Relaxed crystal structures

TlFe2O4 (Fd-3m), relaxed in r2SCAN+U:
{"group": "Fd-3m", "origin": 2, "cell": {"a": 8.914}, "sites": [["Tl", "8a", 0.125, 0.125, 0.125], ["Fe", "16d", 0.5, 0.5, 0.5], ["O", "32e", 0.2698, 0.2698, 0.2698]]}

Na2FeO4 (Fd-3m), relaxed in r2SCAN:
{"group": "Fd-3m", "origin": 2, "cell": {"a": 8.814}, "sites": [["Fe", "8a", 0.125, 0.125, 0.125], ["Na", "16d", 0.5, 0.5, 0.5], ["O", "32e", 0.2327, 0.2327, 0.2327]]}

Co2FeO4 (I41/amd), relaxed in r2SCAN+U:
{"group": "I4_1/amd", "origin": 2, "cell": {"a": 5.862, "c": 8.458}, "sites": [["Co", "8c", 0, 0, 0], ["Fe", "4b", 0, 0.25, 0.375], ["O", "16h", 0, 0.0095, 0.7571]]}
